Relaxed structures: Im-3m Fe(110) on Cmcm Y3Ge4(001)

11 cells of Fe(110) on 3 of Y3Ge4(001), with [1-10] along [100]; the film is strained by +1.6% and +0.7% in the plane and −1.3% along its normal. The learned potential PET-MAD placed the film on the substrate, for up to three pairs of terminations. DFT then relaxed up to 6 Å on each side of the interface, with the rest of the substrate held and the rest of the film rigid, and the same atoms of each slab alone.

The interface (Fe66Ge24Y18), relaxed in r2SCAN+rVV10:
108
Lattice="4.0664 0 0 -2.0332 15.9502 0 0 0 38.4" pbc="T T F"
Y 2.035 1.813 7.154
Ge -0.003 3.953 7.16
Y 0.002 7.129 7.154
Ge 2.03 9.269 7.16
Y 2.035 12.446 7.154
Ge -0.003 14.586 7.16
Ge 0.002 2.357 9.185
Y 2.033 4.748 9.213
Ge 2.035 7.674 9.185
Y 0 10.065 9.213
Ge 0.002 12.99 9.185
Y 2.033 15.382 9.213
Ge -0.001 4.021 11.243
Ge 2.032 9.338 11.243
Ge -0.001 14.655 11.243
Y 2.034 1.777 11.39
Y 0.001 7.093 11.39
Y 2.034 12.41 11.39
Ge 0 0 12.774
Ge 2.033 5.317 12.774
Ge 0 10.633 12.774
Y 0 3.515 14.147
Y 2.033 8.832 14.147
Y 0 14.148 14.147
Ge 2.033 1.276 14.321
Ge 0 6.592 14.321
Ge 2.033 11.909 14.321
Ge -0.09 8.208 16.228
Y 0.027 0.499 16.343
Ge 2.039 2.911 16.289
Y 2.031 5.79 16.26
Y -0.023 11.106 16.347
Ge 2.12 13.547 16.275
Y 1.827 8.603 18.299
Y 0.03 3.425 18.424
Y 0.216 13.916 18.439
Ge 1.917 11.739 19.044
Ge 2.393 1.28 19.103
Ge 1.885 5.345 19.252
Ge -0.221 6.82 19.286
Ge -1.661 15.764 19.31
Ge -0.203 10.251 19.355
Fe -0.618 8.52 21.144
Fe 3.201 2.674 21.232
Fe 1.435 7.037 21.205
Fe 1.445 10.034 21.193
Fe 1.258 12.963 21.208
Fe 1.108 1.296 21.252
Fe 1.241 4.056 21.253
Fe -0.688 5.471 21.279
Fe -0.712 11.59 21.272
Fe -0.846 14.345 21.261
Fe 1.081 15.768 21.299
Fe 1.285 5.61 23.235
Fe -0.716 7.078 23.201
Fe 1.328 8.526 23.188
Fe -0.717 9.976 23.203
Fe 1.281 11.443 23.227
Fe 3.232 1.277 23.274
Fe 1.214 2.71 23.265
Fe 3.282 4.146 23.264
Fe -0.783 12.902 23.261
Fe 1.215 14.331 23.27
Fe -0.838 15.78 23.277
Fe 1.25 4.177 25.246
Fe 3.295 5.633 25.233
Fe 1.273 7.083 25.222
Fe -0.757 8.527 25.218
Fe 1.273 9.971 25.219
Fe -0.773 11.418 25.233
Fe 1.249 12.872 25.246
Fe 1.232 1.276 25.261
Fe 3.271 2.725 25.26
Fe -0.796 14.327 25.259
Fe 1.231 15.777 25.259
Fe 3.284 1.276 27.232
Fe 1.251 2.726 27.232
Fe 3.284 4.176 27.232
Fe 1.251 5.626 27.232
Fe -0.783 7.076 27.232
Fe 1.251 8.526 27.232
Fe -0.783 9.976 27.232
Fe 1.251 11.426 27.232
Fe -0.783 12.876 27.232
Fe 1.251 14.326 27.232
Fe -0.783 15.776 27.232
Fe 1.251 1.276 29.226
Fe 3.284 2.726 29.226
Fe 1.251 4.176 29.226
Fe 3.284 5.626 29.226
Fe 1.251 7.076 29.226
Fe -0.783 8.526 29.226
Fe 1.251 9.976 29.226
Fe -0.783 11.426 29.226
Fe 1.251 12.876 29.226
Fe -0.783 14.326 29.226
Fe 1.251 15.776 29.226
Fe 3.284 1.276 31.219
Fe 1.251 2.726 31.219
Fe 3.284 4.176 31.219
Fe 1.251 5.626 31.219
Fe -0.783 7.076 31.219
Fe 1.251 8.526 31.219
Fe -0.783 9.976 31.219
Fe 1.251 11.426 31.219
Fe -0.783 12.876 31.219
Fe 1.251 14.326 31.219
Fe -0.783 15.776 31.219

The strained slab of Im-3m Fe(110) alone (Fe66), relaxed in r2SCAN+rVV10:
66
Lattice="4.0664 0 0 -2.0332 15.9502 0 0 0 23.04" pbc="T T F"
Fe 1.244 1.29 6.553
Fe 3.277 2.74 6.553
Fe 1.244 4.19 6.553
Fe 3.277 5.64 6.553
Fe 1.244 7.09 6.553
Fe -0.789 8.54 6.553
Fe 1.244 9.99 6.553
Fe -0.789 11.44 6.553
Fe 1.244 12.89 6.553
Fe -0.789 14.34 6.553
Fe 1.244 15.79 6.553
Fe 3.277 1.29 8.522
Fe 1.244 2.74 8.522
Fe 3.277 4.19 8.522
Fe 1.244 5.64 8.522
Fe -0.789 7.09 8.522
Fe 1.244 8.54 8.522
Fe -0.789 9.99 8.522
Fe 1.244 11.44 8.522
Fe -0.789 12.89 8.522
Fe 1.244 14.34 8.522
Fe -0.789 15.79 8.522
Fe 1.244 1.29 10.524
Fe 3.277 2.74 10.524
Fe 1.244 4.19 10.524
Fe 3.277 5.64 10.524
Fe 1.244 7.09 10.524
Fe -0.789 8.54 10.524
Fe 1.244 9.99 10.524
Fe -0.789 11.44 10.524
Fe 1.244 12.89 10.524
Fe -0.789 14.34 10.524
Fe 1.244 15.79 10.524
Fe 3.277 1.29 12.517
Fe 1.244 2.74 12.517
Fe 3.277 4.19 12.517
Fe 1.244 5.64 12.517
Fe -0.789 7.09 12.517
Fe 1.244 8.54 12.517
Fe -0.789 9.99 12.517
Fe 1.244 11.44 12.517
Fe -0.789 12.89 12.517
Fe 1.244 14.34 12.517
Fe -0.789 15.79 12.517
Fe 1.244 1.29 14.51
Fe 3.277 2.74 14.51
Fe 1.244 4.19 14.51
Fe 3.277 5.64 14.51
Fe 1.244 7.09 14.51
Fe -0.789 8.54 14.51
Fe 1.244 9.99 14.51
Fe -0.789 11.44 14.51
Fe 1.244 12.89 14.51
Fe -0.789 14.34 14.51
Fe 1.244 15.79 14.51
Fe 3.277 1.29 16.503
Fe 1.244 2.74 16.503
Fe 3.277 4.19 16.503
Fe 1.244 5.64 16.503
Fe -0.789 7.09 16.503
Fe 1.244 8.54 16.503
Fe -0.789 9.99 16.503
Fe 1.244 11.44 16.503
Fe -0.789 12.89 16.503
Fe 1.244 14.34 16.503
Fe -0.789 15.79 16.503

The interface (Fe66Ge24Y18), relaxed in r2SCAN+rVV10:
108
Lattice="4.0664 0 0 -2.0332 15.9502 0 0 0 38.4" pbc="T T F"
Ge 2.034 4.736 6.683
Ge 0.001 10.053 6.683
Ge 2.034 15.37 6.683
Y 2.034 1.754 7.784
Y 0 7.071 7.784
Y 2.034 12.387 7.784
Ge -0.005 4.052 8.022
Ge 2.029 9.369 8.022
Ge -0.005 14.686 8.022
Ge 0.003 2.366 9.944
Ge 2.036 7.683 9.944
Ge 0.003 13 9.944
Y 2.032 4.817 10.043
Y -0.001 10.134 10.043
Y 2.032 15.45 10.043
Ge 0 4.041 11.996
Ge 2.033 9.358 11.996
Ge 0 14.674 11.996
Y 2.033 1.802 12.17
Y 0 7.119 12.17
Y 2.033 12.435 12.17
Ge 0 0 13.543
Ge 2.033 5.317 13.543
Ge 0 10.633 13.543
Y -0.002 3.517 14.926
Y 2.032 8.813 14.917
Y 0 14.099 14.935
Ge 2.034 1.258 15.072
Ge 0 6.548 15.106
Ge 2.035 11.86 15.15
Y 0 0.459 16.977
Ge -0.002 8.219 17.007
Ge 2.03 2.869 17.079
Ge 2.034 13.515 17.111
Y 2.031 5.772 17.154
Y 0.003 11.101 17.207
Y -0.006 3.306 19.128
Y 2.033 8.51 19.079
Y 0.002 13.969 19.305
Ge 2.044 11.342 19.509
Ge 0.006 6.281 19.561
Ge 0.01 0.446 19.819
Fe 2.043 6.339 21.342
Fe 0.011 10.918 21.287
Fe 2.044 0.6 21.518
Fe 0.01 7.942 21.489
Fe 0.01 4.869 21.631
Fe 2.044 9.49 21.629
Fe 2.044 12.421 21.613
Fe 0.011 2.062 21.703
Fe 2.043 3.473 21.655
Fe 2.044 15.029 21.722
Fe 0.011 13.717 21.927
Fe 0.011 6.454 23.526
Fe 2.043 7.883 23.497
Fe 0.01 9.367 23.508
Fe 2.045 2.07 23.629
Fe 0.011 3.536 23.628
Fe 2.044 5.009 23.563
Fe 2.043 10.811 23.582
Fe 0.011 0.632 23.653
Fe 0.011 12.186 23.655
Fe 2.044 13.678 23.717
Fe 0.011 15.183 23.713
Fe 2.044 0.662 25.641
Fe 0.011 2.104 25.622
Fe 2.044 3.561 25.6
Fe 0.011 5.018 25.584
Fe 2.044 6.458 25.563
Fe 0.011 7.891 25.551
Fe 2.044 9.321 25.559
Fe 0.011 10.753 25.604
Fe 2.044 12.206 25.631
Fe 0.01 13.676 25.635
Fe 2.044 15.153 25.646
Fe 0.011 0.64 27.595
Fe 2.044 2.09 27.595
Fe 0.011 3.54 27.595
Fe 2.044 4.99 27.595
Fe 0.011 6.44 27.595
Fe 2.044 7.89 27.595
Fe 0.011 9.34 27.595
Fe 2.044 10.79 27.595
Fe 0.011 12.24 27.595
Fe 2.044 13.69 27.595
Fe 0.011 15.14 27.595
Fe 2.044 0.64 29.588
Fe 0.011 2.09 29.588
Fe 2.044 3.54 29.588
Fe 0.011 4.99 29.588
Fe 2.044 6.44 29.588
Fe 0.011 7.89 29.588
Fe 2.044 9.34 29.588
Fe 0.011 10.79 29.588
Fe 2.044 12.24 29.588
Fe 0.011 13.69 29.588
Fe 2.044 15.14 29.588
Fe 0.011 0.64 31.582
Fe 2.044 2.09 31.582
Fe 0.011 3.54 31.582
Fe 2.044 4.99 31.582
Fe 0.011 6.44 31.582
Fe 2.044 7.89 31.582
Fe 0.011 9.34 31.582
Fe 2.044 10.79 31.582
Fe 0.011 12.24 31.582
Fe 2.044 13.69 31.582
Fe 0.011 15.14 31.582

The interface (Fe66Ge24Y18), relaxed in r2SCAN+rVV10:
108
Lattice="4.0664 0 0 -2.0332 15.9502 0 0 0 38.4" pbc="T T F"
Ge 0.001 2.484 6.881
Y 2.034 4.714 6.948
Ge 2.034 7.801 6.881
Y 0 10.031 6.948
Ge 0.001 13.118 6.881
Y 2.033 15.347 6.948
Ge -0.002 3.986 8.935
Ge 2.032 9.303 8.935
Ge -0.002 14.62 8.935
Y 2.034 1.742 9.103
Y 0.001 7.059 9.103
Y 2.034 12.376 9.103
Ge 2.033 5.274 10.455
Ge 0 10.59 10.455
Ge 2.033 15.907 10.455
Y 0 3.515 11.867
Y 2.033 8.832 11.867
Y 0 14.148 11.867
Ge 2.033 1.276 12.041
Ge 0 6.592 12.041
Ge 2.033 11.909 12.041
Y 0 0.484 14.045
Ge 2.033 2.901 14.045
Y 2.033 5.801 14.045
Ge 0 8.218 14.045
Y 0 11.118 14.045
Ge 2.033 13.535 14.045
Ge 2.031 1.307 16.017
Ge 2.031 11.923 16.008
Ge -0.001 6.614 16.099
Y 0 14.15 16.236
Y 2.032 8.899 16.314
Y -0.001 3.549 16.416
Ge 0 0.065 17.258
Ge 2.034 5.574 17.502
Ge -0.001 10.793 17.471
Y 2.033 1.343 18.94
Y 2.031 12.484 18.899
Y 0.001 7.269 19.077
Ge 2.033 9.625 19.446
Ge 0.002 3.366 19.601
Ge -0.001 14.458 19.621
Fe -0.002 9.947 21.278
Fe 2.031 14.496 21.319
Fe 2.032 2.97 21.4
Fe 2.036 5.785 21.449
Fe 2.032 0.022 21.529
Fe -0.001 1.469 21.477
Fe 2.032 8.432 21.506
Fe 2.032 11.354 21.486
Fe -0.002 12.861 21.475
Fe -0.004 4.456 21.624
Fe -0.003 7.11 21.755
Fe -0.001 11.478 23.446
Fe 2.032 12.956 23.418
Fe -0.002 14.413 23.447
Fe 2.031 15.877 23.441
Fe 2.031 1.403 23.483
Fe -0.002 2.835 23.502
Fe 2.031 4.291 23.507
Fe -0.001 8.651 23.537
Fe 2.032 10.041 23.47
Fe -0.002 5.715 23.617
Fe 2.031 7.172 23.572
Fe -0.002 1.359 25.481
Fe 2.031 2.812 25.494
Fe -0.002 4.25 25.518
Fe 2.031 5.712 25.532
Fe -0.002 7.19 25.529
Fe 2.031 8.641 25.509
Fe -0.001 10.087 25.5
Fe 2.032 11.529 25.463
Fe -0.002 12.969 25.456
Fe 2.031 14.412 25.456
Fe -0.002 15.862 25.465
Fe 2.031 1.37 27.483
Fe -0.002 2.82 27.483
Fe 2.031 4.27 27.483
Fe -0.002 5.72 27.483
Fe 2.031 7.17 27.483
Fe -0.002 8.62 27.483
Fe 2.031 10.07 27.483
Fe -0.002 11.52 27.483
Fe 2.031 12.97 27.483
Fe -0.002 14.42 27.483
Fe 2.031 15.87 27.483
Fe -0.002 1.37 29.476
Fe 2.031 2.82 29.476
Fe -0.002 4.27 29.476
Fe 2.031 5.72 29.476
Fe -0.002 7.17 29.476
Fe 2.031 8.62 29.476
Fe -0.002 10.07 29.476
Fe 2.031 11.52 29.476
Fe -0.002 12.97 29.476
Fe 2.031 14.42 29.476
Fe -0.002 15.87 29.476
Fe 2.031 1.37 31.47
Fe -0.002 2.82 31.47
Fe 2.031 4.27 31.47
Fe -0.002 5.72 31.47
Fe 2.031 7.17 31.47
Fe -0.002 8.62 31.47
Fe 2.031 10.07 31.47
Fe -0.002 11.52 31.47
Fe 2.031 12.97 31.47
Fe -0.002 14.42 31.47
Fe 2.031 15.87 31.47
